Relaxed structures: ZnN6

In ZnN6, one N atom in 48 (site 6 of 8) was replaced by Si or Ge. All runs used one cell of 56 atoms, in which the atoms and the lattice relaxed.

ZnN6 (C2), relaxed in r2SCAN+D3(BJ)-ATM:
{"group": "C2", "cell": {"a": 10.903, "b": 5.582, "c": 7.094, "beta": 116.97}, "sites": [["N", "2a", 0, 0.4252, 0], ["N", "2a", 0, 0.6281, 0], ["N", "2a", 0, 0.8468, 0], ["N", "2b", 0, 0.178, 0.5], ["N", "4c", 0.0866, 0.1872, 0.6739], ["N", "4c", 0.1559, 0.6661, 0.4892], ["N", "4c", 0.1877, 0.6804, 0.665], ["N", "4c", 0.219, 0.7001, 0.8522], ["Zn", "4c", 0.1415, 0.9935, 0.9317]]}

Si substituting for N (site 6 of 8) in ZnN6 (C2), 1 in 48, spin-polarized, relaxed in HSE06:
56
Lattice="3.1053 5.832 -6.7475 3.1277 -5.8147 -6.7238 -11.1404 0.0217 0.3307" pbc="T T T"
Zn 4.431 0.012 -12.916
N 4.361 0.975 -11.173
N -2.534 1.08 -11.145
N 2.968 -2.034 -10.218
Si 1.169 0.849 -10.202
N -2.782 0.973 -10.053
N -0.901 -1.991 -9.966
N -6.423 0.941 -9.74
N -4.633 -1.969 -9.607
N -0.569 -1.978 -8.859
N 0.788 1.075 -8.666
N -6.082 0.974 -8.636
N -4.864 -1.853 -8.511
N -4.928 3.975 -8.549
N 0.468 -4.6 -7.492
N 0.501 1.253 -7.464
N -5.169 4.107 -7.364
N -5.128 -1.708 -7.332
Zn -0.661 -2.914 -7.117
Zn -0.649 2.886 -7.122
Zn -6.231 -0.027 -6.915
N -2.511 -4.891 -6.776
N -2.485 -3.677 -6.656
N -2.457 -0.208 -6.604
N -2.468 0.917 -6.598
N -2.475 2.136 -6.594
N -8.048 3.838 -6.355
N -8.045 5.058 -6.379
N -8.022 -3.122 -6.306
N -8.021 -1.998 -6.327
N -8.019 -0.78 -6.348
N -8.048 2.714 -6.332
Zn 1.323 0 -6.169
Zn -4.275 2.891 -6.062
Zn -4.264 -2.924 -6.004
N 0.191 -1.699 -5.784
N 0.163 4.155 -5.784
N -5.351 -4.621 -5.573
N -5.372 1.213 -5.61
N -0.055 -1.868 -4.606
N -0.005 3.945 -4.6
N 1.225 0.935 -4.409
N -5.608 1.078 -4.424
N -4.345 3.916 -4.355
N -4.342 -1.927 -4.295
N -0.271 -2.01 -3.509
N -5.811 0.974 -3.322
N -4.017 -1.963 -3.182
N -9.569 0.93 -2.976
N -2.196 0.925 -3.047
N -7.826 -1.96 -2.903
N -3.696 -1.902 -2.074
N -9.223 0.993 -1.871
N -2.41 1.052 -1.95
Zn -9.347 -0.022 -0.175
N -5.657 -0.197 -0.14

Si substituting for N (site 6 of 8) in ZnN6 (C2), 1 in 48, spin-polarized, relaxed in PBEsol:
56
Lattice="3.0012 5.5707 -6.5893 3.0376 -5.6211 -6.6151 -11.024 0.0361 0.2163" pbc="T T T"
Zn 4.281 -0.019 -12.676
N -1.326 -1.805 -10.974
N 4.155 0.934 -10.963
N -2.579 0.984 -10.924
Si 1.151 0.893 -10.137
N 2.766 -1.966 -9.939
N -0.96 -1.883 -9.863
N -2.79 0.886 -9.806
N -4.706 -1.901 -9.623
N -6.467 0.924 -9.646
N -0.576 -1.838 -8.76
N 0.761 1.047 -8.571
N -4.907 -1.799 -8.503
N -6.096 0.984 -8.539
N 0.415 -4.452 -7.442
N 0.459 1.188 -7.366
N -5.147 -1.663 -7.312
N -5.191 3.93 -7.322
Zn -0.724 -2.797 -7.074
Zn -0.716 2.762 -6.996
Zn -6.255 -0.019 -6.857
N -2.533 -4.81 -6.71
N -2.582 5.242 -6.714
N -2.512 -3.587 -6.642
N -2.497 -0.387 -6.547
N -2.507 0.754 -6.531
N -2.509 1.978 -6.517
N -7.996 -3.175 -6.258
N -7.996 -2.034 -6.282
N -7.998 -0.811 -6.305
N -8.026 3.578 -6.281
N -8.028 4.803 -6.315
N -8.019 2.437 -6.249
Zn -4.232 -2.791 -5.977
Zn 1.27 -0.004 -6.047
Zn -4.263 2.783 -6.022
N 0.123 -1.675 -5.688
N 0.089 3.968 -5.639
N -5.326 -4.456 -5.524
N -5.365 1.14 -5.54
N -0.18 -1.873 -4.525
N -0.099 3.781 -4.448
N -4.337 -1.798 -4.305
N 1.089 0.919 -4.325
N -5.588 1.014 -4.345
N -0.466 -2.073 -3.433
N -3.994 -1.841 -3.184
N -5.773 0.924 -3.222
N -7.808 -1.848 -3.056
N -2.178 0.876 -3.131
N -9.544 0.942 -3.007
N -3.661 -1.763 -2.066
N -2.38 1.002 -2.015
N -7.982 -1.761 -1.93
N -9.16 1.036 -1.904
Zn -9.265 0.026 -0.237

Si substituting for N (site 6 of 8) in ZnN6 (C2), 1 in 48, spin-polarized, relaxed in r2SCAN:
56
Lattice="3.1771 5.7193 -6.6937 3.2042 -5.6398 -6.6142 -10.9189 0.0249 0.5517" pbc="T T T"
Zn 4.605 0.054 -12.74
N 4.579 1.113 -11.075
N 3.352 -1.759 -11.029
N -0.953 -1.699 -10.823
N -2.218 1.121 -10.765
Si 1.405 0.956 -10.091
N 3.222 -1.891 -9.907
N -0.657 -1.808 -9.697
N -2.455 1.043 -9.657
N -4.364 -1.834 -9.4
N -6.021 1.052 -9.404
N -0.339 -1.794 -8.578
N 0.935 1.104 -8.56
N -4.687 3.918 -8.351
N -4.628 -1.759 -8.298
N -5.713 1.076 -8.281
N 0.544 -4.491 -7.369
N 0.594 1.222 -7.365
N -4.973 4.002 -7.17
N -4.934 -1.657 -7.124
Zn -0.53 2.835 -6.956
Zn -0.551 -2.824 -6.919
N -2.408 5.413 -6.752
N 3.148 3.658 -6.657
N 3.146 4.881 -6.676
N -2.373 -4.814 -6.607
N 3.179 -3.16 -6.644
N 3.174 -2.026 -6.632
N 3.171 -0.803 -6.619
Zn -6.002 0.007 -6.641
N 3.154 2.525 -6.639
N -2.353 -3.595 -6.506
N -2.294 -0.291 -6.426
N -2.304 0.843 -6.416
N -2.31 2.066 -6.408
Zn 1.415 -0.001 -6.063
Zn -4.068 2.841 -5.851
Zn -4.071 -2.829 -5.782
N 0.329 -1.671 -5.573
N 0.288 4.063 -5.61
N -5.112 -4.5 -5.254
N -5.127 1.192 -5.318
N 0.106 -1.798 -4.383
N 1.281 1.029 -4.378
N -4.192 -1.763 -4.133
N -5.363 1.088 -4.127
N -0.085 -1.902 -3.266
N -3.867 -1.828 -3.013
N -5.563 1.014 -3.012
N -2.163 0.954 -3.049
N -7.619 -1.858 -2.765
N -9.287 0.995 -2.717
N -3.542 -1.778 -1.896
N -2.391 1.035 -1.939
N -8.933 1.041 -1.606
Zn -9.188 -0.034 0.024

Si substituting for N (site 6 of 8) in ZnN6 (C2), 1 in 48, spin-polarized, relaxed in r2SCAN+D3(BJ)-ATM:
56
Lattice="3.1549 5.6806 -6.64 3.182 -5.5907 -6.5516 -10.8257 0.0247 0.5552" pbc="T T T"
Zn 4.569 0.061 -12.634
N 4.552 1.148 -10.991
N 3.325 -1.735 -10.892
N -0.943 -1.644 -10.724
N -2.2 1.125 -10.628
Si 1.417 0.966 -10.039
N 3.194 -1.866 -9.77
N -0.642 -1.755 -9.6
N -2.438 1.05 -9.521
N -4.295 -1.807 -9.354
N -5.945 1.081 -9.319
N -0.317 -1.743 -8.483
N 0.936 1.102 -8.512
N -4.569 -1.735 -8.254
N -5.627 1.099 -8.199
N 0.542 -4.453 -7.324
N 0.589 1.211 -7.319
N -4.885 -1.639 -7.083
N -4.926 3.973 -7.129
Zn -0.525 2.817 -6.889
Zn -0.547 -2.797 -6.846
N -2.384 5.339 -6.702
N -2.354 -4.801 -6.554
N 3.158 -3.17 -6.603
N 3.151 -2.036 -6.584
N 3.145 -0.815 -6.565
Zn -5.95 0.013 -6.58
N 3.131 2.47 -6.596
N 3.123 3.603 -6.61
N 3.12 4.825 -6.624
N -2.34 -3.583 -6.459
N -2.27 -0.322 -6.348
N -2.281 0.812 -6.343
N -2.288 2.034 -6.339
Zn 1.403 -0.002 -6.011
Zn -4.034 2.826 -5.797
Zn -4.041 -2.802 -5.728
N 0.326 -1.659 -5.488
N 0.281 4.035 -5.535
N -5.069 -4.462 -5.17
N -5.087 1.187 -5.245
N 0.103 -1.775 -4.299
N 1.266 1.055 -4.345
N -4.169 -1.717 -4.095
N -5.333 1.085 -4.058
N -0.087 -1.871 -3.182
N -2.127 0.96 -3.063
N -3.829 -1.786 -2.979
N -5.542 1.01 -2.944
N -7.526 -1.834 -2.772
N -9.196 1.016 -2.686
N -2.363 1.034 -1.955
N -3.488 -1.742 -1.867
N -7.782 -1.783 -1.666
N -8.829 1.055 -1.579
Zn -9.113 -0.034 0.035

Ge substituting for N (site 6 of 8) in ZnN6 (C2), 1 in 48, spin-polarized, relaxed in HSE06:
56
Lattice="3.1264 5.8516 -6.7853 3.1502 -5.8192 -6.7502 -11.1253 0.0219 0.3742" pbc="T T T"
Zn 4.479 0.027 -12.962
N 4.41 0.989 -11.219
N -2.488 1.105 -11.175
N 3.032 -2.039 -10.265
Ge 1.214 0.833 -10.316
N -2.743 1.001 -10.084
N -0.855 -1.995 -9.989
N -6.366 0.95 -9.74
N -4.589 -1.963 -9.595
N -0.532 -1.991 -8.88
N -0.559 3.943 -8.843
N 0.798 1.082 -8.669
N -6.034 0.979 -8.632
N -4.829 -1.85 -8.501
N -4.89 3.993 -8.545
N 0.491 -4.604 -7.498
N 0.519 1.264 -7.476
N -5.142 4.121 -7.362
N -5.102 -1.707 -7.325
Zn -0.632 -2.912 -7.132
Zn -0.627 2.906 -7.142
Zn -6.199 -0.021 -6.912
N -2.491 -4.884 -6.812
N -2.461 -3.672 -6.674
N -2.435 -0.191 -6.657
N -2.446 0.933 -6.636
N -2.453 2.153 -6.615
N -8.008 5.078 -6.367
N -7.989 -3.113 -6.291
N -7.988 -1.988 -6.311
N -7.986 -0.769 -6.331
N -8.012 2.734 -6.322
N -8.011 3.858 -6.344
Zn 1.345 0.008 -6.18
Zn -4.25 2.901 -6.062
Zn -4.235 -2.923 -5.998
N 0.211 -1.692 -5.8
N 0.188 4.174 -5.804
N -5.318 -4.62 -5.564
N -5.34 1.22 -5.608
N -0.035 -1.86 -4.622
N 0.03 3.953 -4.62
N 1.247 0.939 -4.419
N -5.581 1.088 -4.424
N -4.31 3.925 -4.354
N -4.291 -1.923 -4.291
N -0.251 -2 -3.524
N -5.79 0.987 -3.322
N -3.987 -1.966 -3.172
N -2.186 0.922 -3.024
N -7.798 -1.959 -2.86
N -9.539 0.931 -2.94
N -2.405 1.051 -1.928
N -9.2 0.992 -1.833
N -5.662 -0.184 -0.165
Zn -9.333 -0.024 -0.137

Ge substituting for N (site 6 of 8) in ZnN6 (C2), 1 in 48, spin-polarized, relaxed in PBEsol:
56
Lattice="3.0337 5.6054 -6.6326 3.0667 -5.6266 -6.6371 -11.0025 0.0315 0.2779" pbc="T T T"
Zn 4.341 0.006 -12.721
N -1.232 -1.787 -10.993
N 4.209 0.963 -11.01
N -2.514 1.016 -10.942
Ge 1.189 0.86 -10.257
N 2.864 -1.972 -9.98
N -0.896 -1.882 -9.873
N -2.736 0.92 -9.826
N -4.646 -1.896 -9.598
N -6.398 0.942 -9.629
N -0.537 -1.848 -8.762
N 0.775 1.043 -8.579
N -4.858 -1.796 -8.48
N -6.035 0.995 -8.519
N -4.943 3.833 -8.509
N 0.443 -4.455 -7.438
N 0.487 1.199 -7.382
N -5.107 -1.662 -7.292
N -5.156 3.95 -7.311
Zn -0.687 -2.792 -7.068
Zn -0.679 2.787 -7.017
Zn -6.208 -0.012 -6.84
N -2.554 5.289 -6.801
N -2.506 -4.804 -6.746
N -2.481 -3.582 -6.648
N -2.46 -0.362 -6.572
N -2.469 0.779 -6.552
N -2.472 2.004 -6.535
N -7.946 -0.8 -6.27
N -7.975 3.608 -6.254
N -7.976 4.834 -6.286
N -7.945 -3.164 -6.215
N -7.945 -2.023 -6.243
N -7.969 2.468 -6.224
Zn 1.301 0.007 -6.059
Zn -4.199 -2.797 -5.957
Zn -4.224 2.799 -6.016
N 0.158 -1.662 -5.693
N 0.123 3.996 -5.66
N -5.28 -4.465 -5.497
N -5.317 1.154 -5.528
N -0.13 -1.847 -4.522
N -0.045 3.793 -4.468
N -4.288 -1.795 -4.289
N 1.127 0.938 -4.34
N -5.541 1.032 -4.333
N -0.395 -2.025 -3.422
N -3.954 -1.847 -3.165
N -5.728 0.946 -3.21
N -2.17 0.887 -3.105
N -7.801 -1.855 -3.002
N -9.499 0.947 -2.956
N -3.629 -1.776 -2.046
N -2.377 1.009 -1.989
N -9.129 1.032 -1.847
Zn -9.251 0.018 -0.185

Ge substituting for N (site 6 of 8) in ZnN6 (C2), 1 in 48, spin-polarized, relaxed in r2SCAN:
56
Lattice="3.1916 5.7315 -6.7187 3.2187 -5.6421 -6.6329 -10.912 0.024 0.5779" pbc="T T T"
Zn 4.635 0.066 -12.773
N 3.396 -1.759 -11.06
N 4.608 1.122 -11.105
N -0.917 -1.696 -10.847
N -2.193 1.134 -10.786
Ge 1.447 0.939 -10.193
N 3.28 -1.9 -9.937
N -0.633 -1.81 -9.719
N -2.438 1.058 -9.68
N -4.318 -1.83 -9.39
N -5.987 1.057 -9.407
N -0.323 -1.8 -8.598
N 0.937 1.102 -8.555
N -4.673 3.928 -8.354
N -4.596 -1.756 -8.291
N -5.682 1.078 -8.283
N 0.556 -4.491 -7.375
N 0.604 1.227 -7.368
N -4.961 4.009 -7.172
N -4.916 -1.656 -7.12
Zn -0.518 2.849 -6.967
Zn -0.537 -2.819 -6.934
N 3.192 -3.155 -6.663
N 3.187 -2.021 -6.651
N 3.168 2.54 -6.66
N 3.161 3.674 -6.678
N 3.159 4.897 -6.697
N -2.364 -4.807 -6.641
N 3.183 -0.799 -6.639
Zn -5.984 0.008 -6.645
N -2.341 -3.589 -6.525
N -2.279 -0.281 -6.45
N -2.29 0.853 -6.435
N -2.298 2.076 -6.423
Zn 1.433 0.002 -6.067
Zn -4.057 2.845 -5.856
Zn -4.055 -2.829 -5.776
N 0.34 -1.666 -5.585
N 0.302 4.077 -5.623
N -5.11 1.194 -5.322
N -5.092 -4.501 -5.248
N 0.114 -1.793 -4.396
N 1.305 1.032 -4.382
N -4.165 -1.762 -4.128
N -5.35 1.093 -4.132
N -0.08 -1.896 -3.279
N -3.849 -1.831 -3.005
N -5.553 1.021 -3.017
N -2.153 0.957 -3.034
N -7.617 -1.858 -2.742
N -9.263 0.995 -2.693
N -3.532 -1.784 -1.885
N -2.388 1.038 -1.926
N -8.915 1.041 -1.58
N -5.595 -0.295 -0.088
Zn -9.182 -0.035 0.048

Ge substituting for N (site 6 of 8) in ZnN6 (C2), 1 in 48, spin-polarized, relaxed in r2SCAN+D3(BJ)-ATM:
56
Lattice="3.1729 5.6909 -6.668 3.2003 -5.5921 -6.5739 -10.8175 0.024 0.5882" pbc="T T T"
Zn 4.607 0.072 -12.675
N 4.6 1.158 -11.03
N 3.378 -1.734 -10.927
N -0.907 -1.641 -10.751
N -2.168 1.138 -10.649
Ge 1.471 0.952 -10.137
N 3.26 -1.873 -9.804
N -0.616 -1.756 -9.624
N -2.414 1.064 -9.544
N -4.241 -1.801 -9.342
N -5.898 1.086 -9.324
N -0.3 -1.746 -8.505
N 0.943 1.1 -8.504
N -4.605 3.906 -8.306
N -4.53 -1.732 -8.245
N -5.59 1.101 -8.201
N 0.555 -4.453 -7.334
N 0.602 1.215 -7.32
N -4.863 -1.638 -7.078
N -4.909 3.978 -7.129
Zn -0.531 -2.79 -6.863
Zn -0.511 2.831 -6.9
N 3.137 4.837 -6.652
N -2.373 5.359 -6.75
N -2.342 -4.793 -6.585
N 3.172 -3.166 -6.636
N 3.165 -2.033 -6.615
N 3.16 -0.811 -6.593
Zn -5.93 0.015 -6.585
N 3.148 2.482 -6.624
N 3.14 3.615 -6.637
N -2.325 -3.576 -6.477
N -2.251 -0.313 -6.369
N -2.263 0.821 -6.359
N -2.273 2.042 -6.352
Zn 1.425 0.001 -6.013
Zn -4.02 2.826 -5.799
Zn -4.021 -2.802 -5.721
N 0.342 -1.657 -5.502
N 0.3 4.049 -5.548
N -5.046 -4.462 -5.161
N -5.068 1.187 -5.247
N 0.116 -1.773 -4.313
N 1.297 1.058 -4.35
N -4.137 -1.716 -4.087
N -5.32 1.088 -4.06
N -0.077 -1.869 -3.196
N -3.809 -1.789 -2.968
N -2.121 0.967 -3.049
N -5.534 1.015 -2.948
N -7.516 -1.831 -2.743
N -9.165 1.016 -2.655
N -3.478 -1.746 -1.853
N -2.362 1.038 -1.941
N -8.806 1.054 -1.545
Zn -9.105 -0.036 0.065
